Relaxed crystal structures

Cu2P2O7 (C2/m), relaxed in r2SCAN:
{"group": "C2/m", "cell": {"a": 6.945, "b": 8.122, "c": 4.576, "beta": 110.07}, "sites": [["Cu", "4h", 0, 0.3118, 0.5], ["P", "4i", 0.199, 0, 0.9086], ["O", "2a", 0, 0, 0], ["O", "4i", 0.3786, 0, 0.2223], ["O", "8j", 0.2019, 0.155, 0.7274]]}

CuSO4 (P21/m), relaxed in r2SCAN:
{"group": "P2_1/m", "cell": {"a": 5.302, "b": 6.547, "c": 4.923, "beta": 127.89}, "sites": [["Cu", "2a", 0, 0, 0], ["S", "2e", 0.3642, 0.25, 0.6874], ["O", "4f", 0.2406, 0.0624, 0.4799], ["O", "2e", 0.7267, 0.25, 0.8803], ["O", "2e", 0.3018, 0.25, 0.9372]]}

CuAl2O4 (I41/amd), relaxed in r2SCAN:
{"group": "I4_1/amd", "origin": 2, "cell": {"a": 5.853, "c": 7.623}, "sites": [["Cu", "4a", 0, 0.75, 0.125], ["Al", "8d", 0, 0, 0.5], ["O", "16h", 0, 0.4621, 0.2531]]}
